Relaxed structures from a DFT study of GaMe3 adsorbed on bare NiSi(010), in the setting Pnma, whose b is the shortest axis

They can include metastable forms and reference structures, such as a clean host or a free molecule. Learned potentials proposed many of the starting structures, and made any amorphous part.

A slab (C3GaH9Ni40Si40), relaxed in r2SCAN+rVV10 with the first 32 atoms held:
93
Lattice="10.1792 0 0 0 11.0949 0 0 0 28" pbc="T T F"
Si 4.181 0.468 5
Si 9.271 0.468 5
Si 1.636 2.305 5
Si 6.726 2.305 5
Ni 5.048 3.819 5
Ni 10.138 3.819 5
Ni 2.503 4.502 5
Ni 7.593 4.502 5
Si 4.181 6.016 5
Si 9.271 6.016 5
Si 1.636 7.853 5
Si 6.726 7.853 5
Ni 5.048 9.367 5
Ni 10.138 9.367 5
Ni 2.503 10.049 5
Ni 7.593 10.049 5
Ni 2.586 1.046 6.674
Ni 7.676 1.046 6.674
Ni 0.041 1.728 6.674
Ni 5.131 1.728 6.674
Si 3.453 3.242 6.674
Si 8.543 3.242 6.674
Si 0.908 5.079 6.674
Si 5.998 5.079 6.674
Ni 2.586 6.593 6.674
Ni 7.676 6.593 6.674
Ni 0.041 7.276 6.674
Ni 5.131 7.276 6.674
Si 3.453 8.79 6.674
Si 8.543 8.79 6.674
Si 0.908 10.627 6.674
Si 5.998 10.627 6.674
Si 4.159 5.845 8.198
Si 9.28 5.868 8.209
Si 1.629 8.003 8.198
Si 6.739 8.018 8.196
Ni 10.119 3.729 8.344
Ni 10.106 9.455 8.337
Si 4.166 0.556 8.404
Si 9.272 0.576 8.435
Si 1.611 2.204 8.412
Si 6.723 2.22 8.42
Ni 5.021 3.721 8.388
Ni 2.455 4.388 8.408
Ni 7.574 4.411 8.37
Ni 5.024 9.46 8.353
Ni 2.484 10.132 8.375
Ni 7.583 10.148 8.364
Ni 5.136 7.257 9.616
Ni 2.564 6.605 9.654
Ni 7.676 6.622 9.651
Ni 0.049 7.263 9.681
Si 5.972 5.163 9.897
Si 3.432 8.694 9.899
Si 8.53 8.737 9.92
Si 0.817 5.12 9.959
Si 0.901 10.561 10.146
Ni 2.539 1.062 10.181
Ni 7.665 1.107 10.228
Ni 5.077 1.682 10.213
Si 3.385 3.248 10.211
Si 8.676 3.355 10.202
Si 6.066 10.558 10.154
Ni 0.041 1.678 10.274
Si 6.668 2.737 11.543
Ni 4.956 4.136 11.547
Ni 2.457 4.943 11.524
Ni 7.544 4.905 11.488
Ni 5.017 8.935 11.497
Ni 10.091 8.975 11.542
Si 4.149 0.007 11.557
Si 4.308 6.369 11.562
Si 9.264 6.449 11.565
Si 1.739 7.535 11.576
Si 6.822 7.503 11.602
Ni 2.43 9.722 11.554
Ni 7.538 9.718 11.613
Si 9.239 0.069 11.691
Si 1.593 2.674 11.868
Ni 10.095 4.215 11.869
Ga 1.02 5.682 13.322
H 3.232 1.801 13.51
C 2.153 1.975 13.53
H 9.094 2.534 13.455
H 1.657 1.027 13.75
C 9.472 3.539 13.673
H 8.637 4.155 14.013
H 1.938 2.679 14.335
H 0.001 3.449 14.5
C 1.08 6.04 15.235
H 1.616 6.97 15.42
H 0.065 6.12 15.625
H 1.591 5.224 15.748

A slab (C3GaH9Ni40Si40), relaxed in r2SCAN+rVV10 with the first 32 atoms held:
93
Lattice="10.1792 0 0 0 11.0949 0 0 0 28" pbc="T T F"
Si 4.181 0.468 5
Si 9.271 0.468 5
Si 1.636 2.305 5
Si 6.726 2.305 5
Ni 5.048 3.819 5
Ni 10.138 3.819 5
Ni 2.503 4.502 5
Ni 7.593 4.502 5
Si 4.181 6.016 5
Si 9.271 6.016 5
Si 1.636 7.853 5
Si 6.726 7.853 5
Ni 5.048 9.367 5
Ni 10.138 9.367 5
Ni 2.503 10.049 5
Ni 7.593 10.049 5
Ni 2.586 1.046 6.674
Ni 7.676 1.046 6.674
Ni 0.041 1.728 6.674
Ni 5.131 1.728 6.674
Si 3.453 3.242 6.674
Si 8.543 3.242 6.674
Si 0.908 5.079 6.674
Si 5.998 5.079 6.674
Ni 2.586 6.593 6.674
Ni 7.676 6.593 6.674
Ni 0.041 7.276 6.674
Ni 5.131 7.276 6.674
Si 3.453 8.79 6.674
Si 8.543 8.79 6.674
Si 0.908 10.627 6.674
Si 5.998 10.627 6.674
Si 4.173 5.866 8.198
Si 9.284 5.851 8.196
Si 1.646 8.001 8.209
Si 6.704 8.023 8.198
Ni 2.472 4.414 8.337
Ni 2.484 10.14 8.344
Si 4.156 0.569 8.412
Si 9.267 0.554 8.42
Si 1.637 2.198 8.434
Si 6.711 2.218 8.404
Ni 5.029 3.737 8.375
Ni 10.128 3.721 8.365
Ni 7.569 4.408 8.353
Ni 5 9.481 8.407
Ni 10.118 9.458 8.37
Ni 7.565 10.148 8.388
Ni 7.681 6.612 9.616
Ni 2.594 6.606 9.681
Ni 0.041 7.247 9.652
Ni 5.109 7.264 9.654
Si 0.896 5.132 9.92
Si 5.977 5.175 9.899
Si 8.517 8.706 9.898
Si 3.362 8.749 9.959
Si 3.446 3.308 10.145
Ni 7.621 1.091 10.213
Ni 0.03 1.667 10.228
Ni 5.084 1.712 10.181
Si 8.61 3.31 10.153
Si 1.041 10.514 10.202
Si 5.929 10.619 10.211
Ni 2.586 1.096 10.273
Si 9.212 0.037 11.543
Ni 2.457 4.893 11.541
Ni 7.562 4.933 11.497
Ni 5 8.925 11.526
Ni 10.089 8.965 11.487
Ni 7.5 9.733 11.547
Si 6.693 2.767 11.556
Ni 4.975 4.147 11.554
Ni 10.083 4.15 11.612
Si 4.284 6.334 11.576
Si 9.366 6.365 11.602
Si 1.629 7.421 11.564
Si 6.853 7.5 11.563
Si 1.605 2.705 11.691
Si 4.138 0.101 11.869
Ni 2.46 9.656 11.868
Ga 3.559 8.184 13.321
H 1.467 0.252 13.452
C 4.701 0.8 13.53
H 5.78 0.969 13.509
H 4.209 1.751 13.748
C 1.84 10.339 13.669
H 1 9.728 14.008
H 4.484 0.097 14.336
H 2.547 10.425 14.497
C 3.607 7.825 15.235
H 4.077 6.859 15.416
H 2.592 7.818 15.633
H 4.181 8.602 15.741

A slab (C3GaH9Ni40Si40), relaxed in r2SCAN+rVV10 with the first 32 atoms held:
93
Lattice="10.1792 0 0 0 11.0949 0 0 0 28" pbc="T T F"
Si 4.181 0.468 5
Si 9.271 0.468 5
Si 1.636 2.305 5
Si 6.726 2.305 5
Ni 5.048 3.819 5
Ni 10.138 3.819 5
Ni 2.503 4.502 5
Ni 7.593 4.502 5
Si 4.181 6.016 5
Si 9.271 6.016 5
Si 1.636 7.853 5
Si 6.726 7.853 5
Ni 5.048 9.367 5
Ni 10.138 9.367 5
Ni 2.503 10.049 5
Ni 7.593 10.049 5
Ni 2.586 1.046 6.674
Ni 7.676 1.046 6.674
Ni 0.041 1.728 6.674
Ni 5.131 1.728 6.674
Si 3.453 3.242 6.674
Si 8.543 3.242 6.674
Si 0.908 5.079 6.674
Si 5.998 5.079 6.674
Ni 2.586 6.593 6.674
Ni 7.676 6.593 6.674
Ni 0.041 7.276 6.674
Ni 5.131 7.276 6.674
Si 3.453 8.79 6.674
Si 8.543 8.79 6.674
Si 0.908 10.627 6.674
Si 5.998 10.627 6.674
Si 4.173 5.865 8.198
Si 9.283 5.851 8.196
Si 1.645 8.001 8.209
Si 6.704 8.024 8.198
Ni 2.472 4.414 8.337
Ni 2.484 10.14 8.344
Si 4.155 0.57 8.412
Si 9.267 0.554 8.42
Si 1.637 2.198 8.434
Si 6.711 2.218 8.404
Ni 5.029 3.737 8.375
Ni 10.128 3.721 8.365
Ni 7.569 4.408 8.353
Ni 5 9.481 8.408
Ni 10.118 9.458 8.37
Ni 7.565 10.148 8.388
Ni 7.681 6.612 9.616
Ni 2.594 6.606 9.681
Ni 0.041 7.247 9.651
Ni 5.109 7.264 9.654
Si 0.896 5.132 9.92
Si 5.977 5.175 9.899
Si 8.517 8.706 9.898
Si 3.361 8.749 9.959
Si 3.445 3.308 10.145
Ni 7.621 1.091 10.213
Ni 0.03 1.668 10.229
Ni 5.084 1.712 10.181
Si 8.61 3.311 10.154
Si 1.041 10.514 10.202
Si 5.93 10.62 10.211
Ni 2.585 1.096 10.274
Si 9.212 0.037 11.543
Ni 2.457 4.894 11.541
Ni 7.562 4.934 11.497
Ni 5.001 8.925 11.524
Ni 10.089 8.964 11.488
Ni 7.5 9.733 11.547
Si 6.693 2.767 11.556
Ni 4.975 4.147 11.554
Ni 10.082 4.151 11.613
Si 4.284 6.334 11.576
Si 9.366 6.366 11.602
Si 1.629 7.419 11.564
Si 6.853 7.5 11.562
Si 1.604 2.705 11.691
Si 4.137 0.1 11.868
Ni 2.46 9.653 11.869
Ga 3.563 8.187 13.322
H 1.463 0.241 13.457
C 4.697 0.8 13.53
H 5.776 0.971 13.51
H 4.203 1.75 13.747
C 1.839 10.329 13.673
H 1.001 9.715 14.011
H 4.48 0.098 14.336
H 2.545 10.415 14.501
C 3.621 7.826 15.235
H 4.138 6.885 15.417
H 2.606 7.768 15.629
H 4.152 8.631 15.745

A slab (C3GaH9Ni40Si40), relaxed in r2SCAN+rVV10 with the first 32 atoms held:
93
Lattice="10.1792 0 0 0 11.0949 0 0 0 28" pbc="T T F"
Si 4.181 0.468 5
Si 9.271 0.468 5
Si 1.636 2.305 5
Si 6.726 2.305 5
Ni 5.048 3.819 5
Ni 10.138 3.819 5
Ni 2.503 4.502 5
Ni 7.593 4.502 5
Si 4.181 6.016 5
Si 9.271 6.016 5
Si 1.636 7.853 5
Si 6.726 7.853 5
Ni 5.048 9.367 5
Ni 10.138 9.367 5
Ni 2.503 10.049 5
Ni 7.593 10.049 5
Ni 2.586 1.046 6.674
Ni 7.676 1.046 6.674
Ni 0.041 1.728 6.674
Ni 5.131 1.728 6.674
Si 3.453 3.242 6.674
Si 8.543 3.242 6.674
Si 0.908 5.079 6.674
Si 5.998 5.079 6.674
Ni 2.586 6.593 6.674
Ni 7.676 6.593 6.674
Ni 0.041 7.276 6.674
Ni 5.131 7.276 6.674
Si 3.453 8.79 6.674
Si 8.543 8.79 6.674
Si 0.908 10.627 6.674
Si 5.998 10.627 6.674
Si 4.16 5.845 8.198
Si 9.28 5.868 8.209
Si 1.629 8.003 8.198
Si 6.739 8.018 8.196
Ni 10.119 3.729 8.344
Ni 10.106 9.455 8.337
Si 4.166 0.556 8.404
Si 9.272 0.576 8.434
Si 1.611 2.205 8.412
Si 6.723 2.22 8.42
Ni 5.021 3.721 8.388
Ni 2.455 4.388 8.408
Ni 7.574 4.411 8.37
Ni 5.025 9.46 8.353
Ni 2.484 10.132 8.375
Ni 7.583 10.148 8.364
Ni 5.137 7.257 9.616
Ni 2.564 6.604 9.654
Ni 7.676 6.622 9.651
Ni 0.049 7.262 9.681
Si 5.972 5.163 9.898
Si 3.432 8.694 9.899
Si 8.531 8.737 9.92
Si 0.817 5.119 9.96
Si 0.901 10.561 10.146
Ni 2.539 1.062 10.181
Ni 7.665 1.107 10.228
Ni 5.077 1.683 10.213
Si 3.386 3.249 10.211
Si 8.676 3.355 10.202
Si 6.066 10.558 10.154
Ni 0.041 1.678 10.274
Si 6.668 2.737 11.543
Ni 4.956 4.136 11.547
Ni 2.457 4.944 11.525
Ni 7.545 4.905 11.488
Ni 5.017 8.935 11.497
Ni 10.092 8.975 11.542
Si 4.149 0.007 11.556
Si 4.309 6.369 11.563
Si 9.264 6.45 11.565
Si 1.739 7.535 11.575
Si 6.821 7.503 11.602
Ni 2.431 9.722 11.554
Ni 7.538 9.718 11.613
Si 9.239 0.069 11.691
Si 1.593 2.673 11.868
Ni 10.095 4.215 11.87
Ga 1.02 5.682 13.322
H 3.232 1.805 13.512
C 2.152 1.972 13.529
H 9.104 2.532 13.462
H 1.662 1.019 13.741
C 9.474 3.541 13.675
H 8.633 4.152 14.011
H 1.929 2.67 14.337
H 0.001 3.461 14.504
C 1.079 6.048 15.234
H 1.569 7.005 15.411
H 0.066 6.077 15.633
H 1.638 5.261 15.744

A slab (C3GaH9Ni40Si40), relaxed in r2SCAN+rVV10 with the first 32 atoms held:
93
Lattice="10.1792 0 0 0 11.0949 0 0 0 28" pbc="T T F"
Si 4.181 0.468 5
Si 9.271 0.468 5
Si 1.636 2.305 5
Si 6.726 2.305 5
Ni 5.048 3.819 5
Ni 10.138 3.819 5
Ni 2.503 4.502 5
Ni 7.593 4.502 5
Si 4.181 6.016 5
Si 9.271 6.016 5
Si 1.636 7.853 5
Si 6.726 7.853 5
Ni 5.048 9.367 5
Ni 10.138 9.367 5
Ni 2.503 10.049 5
Ni 7.593 10.049 5
Ni 2.586 1.046 6.674
Ni 7.676 1.046 6.674
Ni 0.041 1.728 6.674
Ni 5.131 1.728 6.674
Si 3.453 3.242 6.674
Si 8.543 3.242 6.674
Si 0.908 5.079 6.674
Si 5.998 5.079 6.674
Ni 2.586 6.593 6.674
Ni 7.676 6.593 6.674
Ni 0.041 7.276 6.674
Ni 5.131 7.276 6.674
Si 3.453 8.79 6.674
Si 8.543 8.79 6.674
Si 0.908 10.627 6.674
Si 5.998 10.627 6.674
Si 4.185 5.875 8.218
Si 9.273 5.867 8.205
Si 1.632 7.999 8.209
Si 6.722 8.003 8.21
Ni 7.564 4.419 8.339
Si 4.163 0.563 8.415
Si 9.249 0.56 8.412
Si 1.628 2.208 8.431
Si 6.714 2.222 8.408
Ni 5.028 3.736 8.368
Ni 10.121 3.733 8.369
Ni 2.477 4.413 8.351
Ni 5.024 9.469 8.396
Ni 10.1 9.456 8.355
Ni 2.487 10.134 8.373
Ni 7.57 10.137 8.373
Ni 2.582 6.601 9.671
Ni 7.683 6.607 9.658
Ni 0.034 7.259 9.666
Ni 5.14 7.26 9.698
Si 0.88 5.147 9.923
Si 5.987 5.139 9.92
Si 3.42 8.707 9.922
Si 8.498 8.717 9.938
Si 0.942 10.567 10.146
Ni 7.636 1.112 10.224
Ni 5.101 1.701 10.194
Ni 10.167 1.682 10.217
Si 3.469 3.298 10.156
Si 8.566 3.337 10.154
Si 5.999 10.62 10.187
Ni 2.556 1.085 10.257
Ni 2.452 4.882 11.531
Ni 5.04 9.011 11.505
Ni 10.104 8.966 11.509
Si 9.211 0.02 11.594
Si 1.579 2.704 11.64
Si 6.699 2.755 11.636
Ni 4.976 4.139 11.589
Ni 10.067 4.146 11.605
Ni 7.557 4.952 11.557
Si 4.252 6.328 11.589
Si 9.4 6.372 11.614
Si 6.778 7.421 11.587
Si 1.729 7.49 11.61
Ni 2.436 9.72 11.581
Ni 7.49 9.676 11.666
Si 4.126 0.142 11.79
C 4.367 0.845 13.535
H 3.924 1.843 13.588
Ga 5.994 9.203 13.707
H 5.421 0.939 13.807
H 7.657 0.124 14.151
H 3.866 0.208 14.271
H 3.727 8.277 14.498
C 7.347 10.305 14.655
H 5.034 7.147 14.845
H 8.235 9.699 14.844
C 4.752 8.202 14.861
H 6.884 10.562 15.612
H 4.81 8.573 15.887

A slab (C3GaH9Ni40Si40), relaxed in r2SCAN+rVV10 with the first 32 atoms held:
93
Lattice="10.1792 0 0 0 11.0949 0 0 0 28" pbc="T T F"
Si 4.181 0.468 5
Si 9.271 0.468 5
Si 1.636 2.305 5
Si 6.726 2.305 5
Ni 5.048 3.819 5
Ni 10.138 3.819 5
Ni 2.503 4.502 5
Ni 7.593 4.502 5
Si 4.181 6.016 5
Si 9.271 6.016 5
Si 1.636 7.853 5
Si 6.726 7.853 5
Ni 5.048 9.367 5
Ni 10.138 9.367 5
Ni 2.503 10.049 5
Ni 7.593 10.049 5
Ni 2.586 1.046 6.674
Ni 7.676 1.046 6.674
Ni 0.041 1.728 6.674
Ni 5.131 1.728 6.674
Si 3.453 3.242 6.674
Si 8.543 3.242 6.674
Si 0.908 5.079 6.674
Si 5.998 5.079 6.674
Ni 2.586 6.593 6.674
Ni 7.676 6.593 6.674
Ni 0.041 7.276 6.674
Ni 5.131 7.276 6.674
Si 3.453 8.79 6.674
Si 8.543 8.79 6.674
Si 0.908 10.627 6.674
Si 5.998 10.627 6.674
Si 9.263 5.848 8.191
Si 4.189 5.85 8.184
Si 1.633 8.03 8.193
Si 6.708 8.022 8.198
Ni 2.47 4.418 8.323
Si 4.169 0.572 8.405
Si 9.264 0.57 8.409
Si 1.62 2.233 8.382
Si 6.712 2.203 8.42
Ni 5.033 3.726 8.366
Ni 10.108 3.723 8.372
Ni 7.558 4.396 8.364
Ni 4.995 9.476 8.396
Ni 10.125 9.488 8.428
Ni 2.486 10.146 8.385
Ni 7.579 10.145 8.381
Ni 2.578 6.595 9.589
Ni 7.662 6.601 9.628
Ni 0.04 7.244 9.629
Ni 5.1 7.258 9.631
Si 0.889 5.136 9.906
Si 5.957 5.159 9.916
Si 8.505 8.683 9.907
Si 3.33 8.696 10.016
Ni 7.632 1.099 10.242
Ni 2.557 1.183 10.18
Ni 0.022 1.669 10.224
Ni 5.072 1.673 10.233
Si 8.586 3.309 10.185
Si 3.502 3.369 10.153
Si 6.03 10.572 10.182
Si 1.217 10.455 10.32
Ni 7.542 4.925 11.518
Ni 2.475 4.97 11.538
Ni 5.022 8.934 11.476
Ni 10.146 8.921 11.49
Si 3.967 10.999 11.461
Si 9.263 11.057 11.451
Si 1.591 2.795 11.585
Si 6.662 2.751 11.625
Ni 4.976 4.192 11.623
Ni 10.063 4.203 11.62
Si 4.3 6.414 11.604
Si 9.315 6.4 11.573
Si 1.634 7.251 11.561
Si 6.816 7.453 11.595
Ni 7.528 9.681 11.593
Ni 2.449 9.372 12.074
Ga 0.655 9.852 13.744
H 1.264 1.285 13.824
H 3.567 8.714 13.979
C 2.803 9.478 14.146
H 9.732 1.099 14.248
C 0.542 0.646 14.338
H 3.289 10.411 14.428
H 8.745 8.536 14.5
H 10.169 7.491 14.588
C 9.803 8.503 14.764
H 2.259 9.107 15.028
H 0.803 0.63 15.402
H 9.9 8.737 15.829

A slab (C3GaH9Ni40Si40), relaxed in r2SCAN+rVV10 with the first 32 atoms held:
93
Lattice="10.1792 0 0 0 11.0949 0 0 0 28" pbc="T T F"
Si 4.181 0.468 5
Si 9.271 0.468 5
Si 1.636 2.305 5
Si 6.726 2.305 5
Ni 5.048 3.819 5
Ni 10.138 3.819 5
Ni 2.503 4.502 5
Ni 7.593 4.502 5
Si 4.181 6.016 5
Si 9.271 6.016 5
Si 1.636 7.853 5
Si 6.726 7.853 5
Ni 5.048 9.367 5
Ni 10.138 9.367 5
Ni 2.503 10.049 5
Ni 7.593 10.049 5
Ni 2.586 1.046 6.674
Ni 7.676 1.046 6.674
Ni 0.041 1.728 6.674
Ni 5.131 1.728 6.674
Si 3.453 3.242 6.674
Si 8.543 3.242 6.674
Si 0.908 5.079 6.674
Si 5.998 5.079 6.674
Ni 2.586 6.593 6.674
Ni 7.676 6.593 6.674
Ni 0.041 7.276 6.674
Ni 5.131 7.276 6.674
Si 3.453 8.79 6.674
Si 8.543 8.79 6.674
Si 0.908 10.627 6.674
Si 5.998 10.627 6.674
Si 4.133 0.422 8.29
Si 6.765 2.332 8.348
Ni 10.132 3.81 8.305
Ni 7.572 4.53 8.322
Si 4.184 5.999 8.339
Si 9.262 6.014 8.309
Si 1.645 7.84 8.336
Ni 10.135 9.377 8.343
Ni 7.586 10.049 8.348
Si 9.252 0.493 8.363
Si 1.617 2.287 8.356
Ni 5.049 3.83 8.357
Ni 2.494 4.499 8.359
Si 6.695 7.832 8.36
Ni 5.032 9.362 8.413
Ni 2.478 10.025 8.376
Ni 5.109 1.722 9.799
Si 8.58 3.302 9.927
Si 3.458 3.206 9.979
Si 0.852 5.097 9.973
Ni 7.676 6.545 10.012
Ni 2.59 6.577 10.04
Ni 0.058 7.266 9.955
Si 3.4 8.684 10.04
Si 8.555 8.725 9.952
Si 0.893 10.666 10.021
Si 6.009 10.781 9.997
Ni 2.585 1.051 10.067
Ni 7.731 1.141 10.058
Ni 0.04 1.743 10.075
Si 6.009 5.039 10.096
Ni 5.107 7.178 10.066
Ni 5.018 9.382 11.362
Ni 7.54 10.023 11.409
Ni 5.037 3.723 11.497
Ni 2.429 4.506 11.483
Si 6.733 7.958 11.529
Ni 10.072 9.363 11.498
Ni 2.444 10.007 11.515
Si 4.227 0.423 11.619
Ni 7.654 4.454 11.58
Si 9.23 0.327 11.713
Si 1.704 2.403 11.654
Ni 10.165 3.88 11.69
Si 9.286 6.037 11.661
Si 1.549 7.854 11.745
Si 4.219 5.827 11.8
Si 8.4 2.425 12.216
C 4.794 1.401 13.143
H 4.63 2.498 13.081
Ga 1.191 5.817 13.146
H 5.857 1.221 13.314
C 4.534 6.496 13.547
H 5.609 6.543 13.743
H 4.124 7.501 13.679
H 4.237 1.085 14.03
H 4.083 5.823 14.279
C 1.306 5.471 15.077
H 1.941 4.603 15.257
H 0.304 5.259 15.455
H 1.712 6.337 15.599

The free adsorbate (C3GaH9), relaxed in r2SCAN+rVV10:
13
C3GaH9
Ga -0.003 0.003 0.003
C -1.374 -1.387 0.179
H -1.748 -1.39 1.208
H -0.994 -2.385 -0.037
H -2.231 -1.186 -0.466
C -0.522 1.888 -0.147
H -1.584 2.053 0.029
H -0.286 2.25 -1.152
H 0.05 2.506 0.549
C 1.892 -0.497 -0.029
H 2.562 0.361 0.038
H 2.125 -1.188 0.784
H 2.113 -1.027 -0.96

A slab (C3GaH9Ni40Si40), relaxed in rev-vdW-DF2 with the first 32 atoms held:
93
Lattice="10.2708 0 0 0 11.1947 0 0 0 28.252" pbc="T T F"
Si 4.219 0.472 5.045
Si 9.354 0.472 5.045
Si 1.651 2.326 5.045
Si 6.787 2.326 5.045
Ni 5.093 3.853 5.045
Ni 10.229 3.853 5.045
Ni 2.526 4.543 5.045
Ni 7.661 4.543 5.045
Si 4.219 6.07 5.045
Si 9.354 6.07 5.045
Si 1.651 7.924 5.045
Si 6.787 7.924 5.045
Ni 5.093 9.451 5.045
Ni 10.229 9.451 5.045
Ni 2.526 10.139 5.045
Ni 7.661 10.139 5.045
Ni 2.609 1.055 6.734
Ni 7.745 1.055 6.734
Ni 0.041 1.744 6.734
Ni 5.177 1.744 6.734
Si 3.484 3.271 6.734
Si 8.62 3.271 6.734
Si 0.916 5.125 6.734
Si 6.052 5.125 6.734
Ni 2.609 6.652 6.734
Ni 7.745 6.652 6.734
Ni 0.041 7.341 6.734
Ni 5.177 7.341 6.734
Si 3.484 8.869 6.734
Si 8.62 8.869 6.734
Si 0.916 10.723 6.734
Si 6.052 10.723 6.734
Si 4.221 5.933 8.279
Si 9.335 5.933 8.288
Si 1.636 8.072 8.284
Si 6.758 8.063 8.297
Ni 5.075 3.776 8.432
Ni 10.199 3.773 8.437
Ni 7.63 4.45 8.431
Ni 2.495 4.467 8.391
Ni 2.505 10.219 8.443
Ni 7.647 10.221 8.437
Si 4.187 0.566 8.473
Si 9.341 0.562 8.481
Si 6.756 2.234 8.483
Si 1.621 2.257 8.453
Ni 5.04 9.546 8.459
Ni 10.218 9.559 8.487
Ni 2.603 6.661 9.719
Ni 7.732 6.668 9.781
Ni 0.037 7.307 9.775
Ni 5.146 7.321 9.786
Si 0.913 5.17 9.995
Si 6.028 5.189 10.007
Si 8.594 8.786 9.997
Si 3.374 8.797 10.107
Si 8.657 3.323 10.243
Si 3.518 3.398 10.223
Si 6.085 10.677 10.227
Ni 7.704 1.101 10.294
Ni 2.577 1.185 10.259
Ni 0.027 1.691 10.296
Ni 5.113 1.697 10.296
Si 1.19 10.57 10.364
Si 9.344 0.03 11.6
Ni 7.615 4.886 11.624
Ni 5.07 9.1 11.577
Ni 10.237 9.069 11.593
Si 4.042 11.176 11.6
Si 6.732 2.703 11.739
Si 1.617 2.775 11.717
Ni 5.034 4.155 11.7
Ni 10.161 4.179 11.696
Ni 2.493 4.992 11.661
Si 4.374 6.374 11.743
Si 9.403 6.375 11.703
Si 1.657 7.38 11.687
Si 6.877 7.607 11.727
Ni 7.599 9.832 11.675
Ni 2.473 9.537 12.154
Ga 0.684 9.979 13.868
H 1.227 1.349 13.975
H 3.671 8.847 14.045
C 2.889 9.602 14.228
C 0.569 0.664 14.531
H 9.818 1.07 14.523
H 3.364 10.544 14.528
H 8.892 8.604 14.643
H 0.072 7.565 14.669
C 9.963 8.573 14.885
H 2.346 9.203 15.109
H 0.913 0.63 15.579
H 10.087 8.787 15.959

A slab (C3GaH9Ni40Si40), relaxed in vdW-DF2 with the first 32 atoms held:
93
Lattice="10.5823 0 0 0 11.5342 0 0 0 29.1088" pbc="T T F"
Si 4.347 0.486 5.198
Si 9.638 0.486 5.198
Si 1.701 2.396 5.198
Si 6.992 2.396 5.198
Ni 5.248 3.97 5.198
Ni 10.54 3.97 5.198
Ni 2.602 4.68 5.198
Ni 7.894 4.68 5.198
Si 4.347 6.254 5.198
Si 9.638 6.254 5.198
Si 1.701 8.164 5.198
Si 6.992 8.164 5.198
Ni 5.248 9.738 5.198
Ni 10.54 9.738 5.198
Ni 2.602 10.447 5.198
Ni 7.894 10.447 5.198
Ni 2.688 1.087 6.938
Ni 7.98 1.087 6.938
Ni 0.043 1.796 6.938
Ni 5.334 1.796 6.938
Si 3.59 3.37 6.938
Si 8.881 3.37 6.938
Si 0.944 5.28 6.938
Si 6.236 5.28 6.938
Ni 2.688 6.854 6.938
Ni 7.98 6.854 6.938
Ni 0.043 7.564 6.938
Ni 5.334 7.564 6.938
Si 3.59 9.138 6.938
Si 8.881 9.138 6.938
Si 0.944 11.048 6.938
Si 6.236 11.048 6.938
Si 4.296 0.466 8.639
Si 9.616 0.465 8.648
Si 1.659 2.413 8.638
Si 6.954 2.413 8.644
Ni 2.605 4.647 8.647
Si 4.322 6.234 8.638
Si 9.594 6.23 8.633
Si 1.665 8.203 8.627
Si 6.943 8.197 8.641
Ni 5.254 4.003 8.66
Ni 10.538 3.994 8.665
Ni 7.896 4.642 8.674
Ni 5.235 9.777 8.675
Ni 10.55 9.78 8.697
Ni 2.6 10.421 8.67
Ni 7.897 10.426 8.653
Ni 2.66 6.891 10.299
Ni 10.572 7.527 10.347
Ni 7.94 1.125 10.371
Ni 2.658 1.162 10.396
Ni 0.031 1.706 10.42
Ni 5.277 1.735 10.378
Si 8.914 3.302 10.403
Si 3.623 3.366 10.393
Si 0.956 5.333 10.367
Si 6.249 5.343 10.386
Ni 7.944 6.915 10.359
Ni 5.28 7.53 10.381
Si 8.898 9.114 10.394
Si 6.257 11.082 10.391
Si 3.532 9.123 10.473
Si 1.116 11.009 10.493
Ni 5.233 4.007 11.915
Ni 10.509 4.027 11.911
Ni 2.582 4.713 11.914
Ni 7.873 4.657 11.896
Ni 5.222 9.746 11.899
Ni 7.853 10.412 11.93
Si 4.252 0.291 11.981
Si 9.591 0.34 12.037
Si 6.963 2.516 12.046
Si 1.684 2.584 12.014
Si 1.646 8.103 12.023
Ni 10.564 9.734 11.96
Si 4.36 6.151 12.085
Si 9.612 6.158 12.064
Si 6.982 8.262 12.062
Ni 2.603 10.17 12.508
H 4.105 9.259 14.331
Ga 0.736 10.604 14.299
C 3.248 9.914 14.511
H 1.687 1.499 14.731
H 0.098 8.128 15
H 3.6 10.84 14.962
C 0.973 0.851 15.238
H 9.281 9.208 15.162
H 2.611 9.38 15.223
H 0.014 1.365 15.317
C 10.357 9.119 15.317
H 1.34 0.63 16.243
H 10.576 9.255 16.379
